Relaxed point defects in CuAlCd2Te4 (I-42m)

Each is one defect in a periodic cell, named by the atoms that it adds and removes. Nearby atoms may have rearranged, and its site needn't be the most stable one. Unless it was free, the lattice is the bulk crystal's, which may come from another functional.

One interstitial H atom (Al6Cd12Cu6HTe24, charge +1), relaxed in r2SCAN+rVV10:
49
Lattice="3.1167 -9.3502 -6.3011 3.1167 9.3502 -6.3011 9.3502 -3.1167 6.3011" pbc="T T T"
Cd 6.246 -3.142 -9.461
Cd 9.445 -0.138 -9.346
Cd 6.099 3.229 -9.335
Te 4.647 -4.65 -7.718
Te 7.775 -1.601 -7.695
Te 4.635 1.545 -7.699
Al 6.354 -6.119 -6.396
Cu 3.125 -3.096 -6.303
Cu 9.365 -3.106 -6.309
Al 6.235 0.004 -6.281
Al 12.456 0.007 -6.268
Al 6.229 6.221 -6.27
H 3.883 -8.493 -5.765
Te 7.851 -4.625 -4.861
Te 4.652 -1.571 -4.885
Te 10.877 -1.567 -4.889
Te 7.822 1.578 -4.898
Te 4.648 4.641 -4.896
Te 13.974 -4.711 -4.837
Te 4.892 -7.564 -4.658
Cd 6.228 -3.094 -3.151
Cd 3.116 0.027 -3.173
Cd 6.25 3.115 -3.173
Cd 12.438 3.118 -3.158
Cd 9.34 6.208 -3.152
Cd 9.374 -6.244 -3.142
Cd 12.419 -3.102 -3.141
Cd 9.342 0.007 -3.145
Te 10.907 -10.886 -1.436
Te 7.788 -7.768 -1.398
Te 4.704 -4.669 -1.393
Te 10.919 -4.694 -1.401
Te 1.57 -1.553 -1.429
Te 7.774 -1.539 -1.414
Te 4.71 1.535 -1.427
Te 10.927 1.538 -1.412
Te 7.766 4.687 -1.413
Cu 12.182 5.963 -0.252
Cu 6.237 -6.231 -0.001
Al 9.34 -3.117 -0.003
Cu 6.242 -0.002 -0.007
Cu 12.463 -0.003 -0.008
Al 9.318 3.083 -0.015
Te 10.928 -7.747 1.4
Te 7.766 -4.691 1.407
Te 4.71 -1.545 1.4
Te 10.926 -1.541 1.395
Te 7.759 1.52 1.415
Cd 9.379 0.001 3.12

One interstitial H atom (Al16Cd32Cu16HTe64, charge -1), relaxed in r2SCAN+rVV10:
129
Lattice="12.467 12.467 0 -12.467 12.467 0 0 12.467 12.6023" pbc="T T T"
Cu 0.001 6.245 0.008
Cu 6.23 6.242 -0.001
Al -3.124 9.37 0.004
Al 3.119 9.361 0.011
Cu -0.004 12.479 0.002
Cu 6.246 12.479 0.011
Al -9.337 15.592 0
Al -3.121 15.595 0.003
Al 3.108 15.595 0.002
Al 2.685 22.264 0.394
Cu 0.797 24.17 0.647
Te -1.548 4.712 1.408
Te -4.69 7.786 1.411
Te 1.553 7.781 1.423
Te -1.532 10.937 1.418
Te 4.707 10.929 1.42
Te -7.652 11.017 1.445
Te -4.675 14.028 1.429
Te 1.546 14.009 1.42
Te 7.781 14.03 1.413
Te -7.754 17.165 1.414
Te -1.549 17.151 1.427
Te 4.698 17.169 1.401
Te 1.471 20.131 1.428
Te -4.684 20.231 1.415
Te -1.528 23.342 1.43
Te -10.855 14.02 1.454
H 1.765 23.186 1.512
Cd -3.117 6.239 3.149
Cd 9.373 12.47 3.122
Cd 6.212 15.566 3.146
Cd 12.44 15.56 3.121
Cd -0.01 9.338 3.158
Cd -9.24 12.493 3.202
Cd -3.113 12.461 3.165
Cd 3.119 12.455 3.158
Cd -6.239 15.577 3.172
Cd -0.006 15.566 3.163
Cd -9.343 18.682 3.156
Cd -3.119 18.69 3.175
Cd 3.119 18.68 3.151
Cd -0.029 21.703 3.182
Cd -6.233 21.791 3.154
Cd 6.236 21.81 3.159
Te -1.588 7.817 4.905
Te -4.675 10.911 4.899
Te 1.557 10.903 4.893
Te 4.642 14.048 4.905
Te -1.599 14.061 4.906
Te -10.909 17.109 4.869
Te -4.677 17.138 4.917
Te 1.553 17.138 4.895
Te 7.792 17.132 4.879
Te -7.818 20.275 4.892
Te 4.643 20.282 4.893
Te -4.649 23.366 4.866
Te 1.581 23.351 4.853
Te -1.576 26.504 4.892
Te -7.789 14.106 4.983
Te -1.633 20.257 4.97
Cu -3.132 9.367 6.301
Cu 3.116 9.363 6.294
Al -6.213 12.496 6.345
Al -0.009 12.484 6.312
Cu -3.123 15.608 6.333
Cu 3.108 15.609 6.3
Cu 9.349 15.591 6.282
Al -12.453 18.698 6.292
Al -6.242 18.719 6.336
Al -0.013 18.694 6.341
Al 6.229 18.71 6.298
Cu -3.156 21.832 6.347
Cu 3.112 21.838 6.296
Al -6.223 24.928 6.288
Al 0.027 24.918 6.281
Cu -9.356 15.642 6.356
Te -1.617 10.929 7.708
Te 1.553 14.095 7.705
Te 4.665 17.132 7.718
Te -10.854 20.243 7.695
Te 1.594 20.28 7.717
Te 7.812 20.281 7.712
Te -7.762 23.334 7.7
Te -1.554 23.36 7.713
Te 4.668 23.362 7.721
Te -4.643 26.513 7.696
Te 1.59 26.503 7.709
Te -1.568 29.588 7.7
Te -4.633 14.063 7.763
Te -1.571 17.117 7.767
Te -7.838 17.194 7.773
Te -4.706 20.318 7.765
Cd 3.186 12.52 9.354
Cd 12.401 21.732 9.354
Cd -3.116 24.918 9.437
Cd -6.225 28.034 9.441
Cd -0.001 28.026 9.435
Cd -3.128 31.14 9.44
Cd -3.067 12.524 9.533
Cd -0.061 15.513 9.535
Cd -6.248 15.606 9.46
Cd -3.152 18.7 9.457
Cd 3.103 18.68 9.463
Cd 0.003 21.794 9.46
Cd 6.238 21.812 9.461
Cd 3.119 24.922 9.464
Cd -9.273 18.821 9.583
Cd -6.365 21.709 9.579
Te -10.953 23.413 10.92
Te -4.774 17.236 11.216
Te 1.53 17.156 11.201
Te -1.555 20.246 11.197
Te 4.678 20.247 11.192
Te -4.697 23.38 11.16
Te 1.53 23.394 11.201
Te 7.772 23.393 11.196
Te -7.763 26.48 11.186
Te -1.556 26.48 11.188
Te 4.686 26.477 11.199
Te -4.709 29.627 11.189
Te 1.544 29.612 11.157
Te -1.555 32.682 11.18
Te -1.531 13.99 11.347
Te -7.987 20.441 11.418
Al -3.152 15.634 12.558
Cu -6.35 18.83 12.561
Cu -6.162 24.968 12.572
Cu -0.027 31.097 12.568
Al -3.113 34.275 12.597

One interstitial H atom (Al16Cd32Cu16HTe64, atomic moments summing to 0.7 μB), relaxed in r2SCAN+rVV10:
129
Lattice="12.467 12.467 0 -12.467 12.467 0 0 12.467 12.6023" pbc="T T T"
Cu 0.009 6.241 0.004
Cu 6.236 6.242 0.002
Al -3.116 9.364 0.001
Al 3.12 9.357 0.003
Cu -6.199 12.488 -0.001
Cu -0.001 12.479 -0.001
Cu 6.243 12.471 0.002
Al 3.113 15.59 0
Al 2.884 22.067 0.127
Cu 0.566 24.391 0.329
H 1.602 23.361 1.032
Te -1.524 4.694 1.407
Te -4.685 7.783 1.408
Te 1.554 7.779 1.419
Te -1.53 10.935 1.41
Te 4.707 10.928 1.411
Te -7.738 10.983 1.423
Te -4.678 14.027 1.421
Te 1.546 14.012 1.415
Te 7.791 14.007 1.411
Te -7.751 17.163 1.417
Te -1.539 17.168 1.411
Te 4.701 17.167 1.399
Te -4.679 20.234 1.417
Te 1.5 20.222 1.417
Te -1.539 23.321 1.447
Te -10.838 14.022 1.464
Cd -3.118 6.223 3.136
Cd -0.007 9.339 3.149
Cd 3.122 12.46 3.147
Cd -0.004 15.575 3.148
Cd 6.23 15.577 3.133
Cd 3.124 18.703 3.134
Cd 6.226 21.804 3.141
Cd -3.099 24.937 3.141
Cd -9.26 12.481 3.226
Cd -3.111 12.46 3.151
Cd -6.221 15.583 3.172
Cd 12.447 15.569 3.15
Cd -9.345 18.691 3.154
Cd -3.115 18.685 3.169
Cd -0.013 21.735 3.216
Cd -6.233 21.804 3.15
Te -1.587 7.806 4.888
Te -4.681 10.909 4.876
Te 1.566 10.898 4.881
Te 4.655 14.05 4.886
Te -1.597 14.064 4.892
Te -10.885 17.102 4.877
Te -4.661 17.133 4.922
Te 7.801 17.126 4.878
Te 1.559 17.15 4.873
Te -7.809 20.275 4.894
Te 4.647 20.283 4.889
Te -4.636 23.352 4.871
Te 1.578 23.361 4.878
Te -1.576 26.503 4.897
Te -7.777 14.09 4.968
Te -1.615 20.249 4.959
Al 0.007 6.219 6.276
Cu -3.143 9.354 6.27
Cu 3.12 9.361 6.286
Al -6.203 12.484 6.346
Al -0.004 12.481 6.283
Al 6.26 12.47 6.272
Cu -3.112 15.597 6.334
Cu 3.124 15.623 6.268
Cu 9.351 15.591 6.287
Al -6.232 18.714 6.335
Al -0.003 18.686 6.344
Al 6.235 18.706 6.291
Cu -3.133 21.824 6.34
Cu 3.12 21.831 6.298
Al 0.017 24.929 6.303
Cu -9.339 15.62 6.351
Te -1.629 10.931 7.67
Te 1.553 14.109 7.667
Te 4.667 17.131 7.71
Te -10.863 20.245 7.675
Te 1.595 20.281 7.715
Te 7.816 20.279 7.703
Te -7.759 23.345 7.678
Te -1.558 23.36 7.72
Te 4.671 23.362 7.72
Te -4.64 26.511 7.7
Te 1.593 26.507 7.716
Te -1.564 29.587 7.702
Te -4.615 14.048 7.767
Te -1.562 17.104 7.772
Te -7.811 17.169 7.771
Te -4.678 20.302 7.76
Cd 3.223 12.592 9.302
Cd 12.344 21.712 9.302
Cd 9.338 18.674 9.432
Cd -3.118 24.92 9.448
Cd -6.217 28.048 9.437
Cd 0.005 28.037 9.445
Cd -3.051 12.499 9.531
Cd -0.04 15.507 9.531
Cd -3.138 18.687 9.471
Cd 3.115 18.687 9.455
Cd -9.31 18.776 9.536
Cd -6.312 21.762 9.534
Cd 0.005 21.799 9.46
Cd 6.236 21.803 9.452
Cd 3.123 24.922 9.462
Cd 6.243 28.059 9.473
Te -10.88 23.351 10.826
Te -4.699 17.163 11.23
Te 1.535 17.158 11.194
Te -1.547 20.242 11.198
Te 4.688 20.242 11.192
Te -4.7 23.394 11.185
Te 1.533 23.397 11.199
Te 7.771 23.392 11.189
Te -7.756 26.483 11.191
Te -1.55 26.481 11.187
Te 4.69 26.477 11.198
Te -4.704 29.633 11.192
Te 1.538 29.626 11.18
Te -1.552 32.69 11.177
Te -1.442 13.905 11.349
Te -7.893 20.357 11.34
Al -3.081 15.558 12.589
Al 3.14 15.604 12.591
Cu -6.275 18.756 12.586
Al 9.341 21.801 12.583
Al -3.114 28.062 12.599
Cu -0.007 31.15 12.586
